Relaxed structures: Fm-3m CeO2(111) on P63/mmc MoSe2(0001)

3 cells of CeO2(111) on 4 of MoSe2(0001), with [11-2] along [11-20]; the film is strained by −0.3% and −0.3% in the plane and +0.6% along its normal. The learned potential PET-MAD placed the film on the substrate, for up to three pairs of terminations. DFT then relaxed up to 6 Å on each side of the interface, with the rest of the substrate held and the rest of the film rigid, and the same atoms of each slab alone.

The strained slab of Fm-3m CeO2(111) alone (18 Ce and 36 O atoms), relaxed in r2SCAN+rVV10:
54
Lattice="6.6199 0 0 -3.31 5.733 0 0 0 30.24" pbc="T T F"
O 3.766 0.75 6.513
O 0.456 2.661 6.513
O 3.766 4.572 6.513
Ce 5.973 0.751 7.281
Ce 2.663 2.662 7.281
Ce -0.647 4.573 7.281
O 1.559 0.75 8.073
O 4.869 2.661 8.073
O 1.559 4.572 8.073
O 5.973 0.75 9.599
O 2.663 2.661 9.599
O -0.647 4.572 9.599
Ce 1.559 0.75 10.4
Ce 4.869 2.661 10.4
Ce 1.559 4.572 10.4
O 3.766 0.75 11.188
O 0.456 2.661 11.188
O 3.766 4.572 11.188
O 1.559 0.751 12.757
O 4.869 2.662 12.757
O 1.559 4.573 12.757
Ce 3.766 0.751 13.544
Ce 0.456 2.662 13.544
Ce 3.766 4.573 13.544
O 5.973 0.751 14.331
O 2.662 2.662 14.331
O -0.647 4.573 14.331
O 3.766 0.751 15.905
O 0.456 2.662 15.905
O 3.766 4.573 15.905
Ce 5.973 0.751 16.693
Ce 2.662 2.662 16.693
Ce -0.647 4.573 16.693
O 1.559 0.751 17.48
O 4.869 2.662 17.48
O 1.559 4.573 17.48
O 5.972 0.75 19.044
O 2.662 2.661 19.044
O -0.648 4.572 19.044
Ce 1.555 0.753 19.824
Ce 4.865 2.664 19.824
Ce 1.555 4.575 19.824
O 3.764 0.75 20.625
O 0.454 2.661 20.625
O 3.764 4.572 20.625
O 1.558 0.751 22.152
O 4.868 2.662 22.152
O 1.558 4.573 22.152
Ce 3.764 0.75 22.954
Ce 0.454 2.661 22.954
Ce 3.764 4.572 22.954
O 5.97 0.752 23.716
O 2.66 2.663 23.716
O -0.65 4.574 23.716
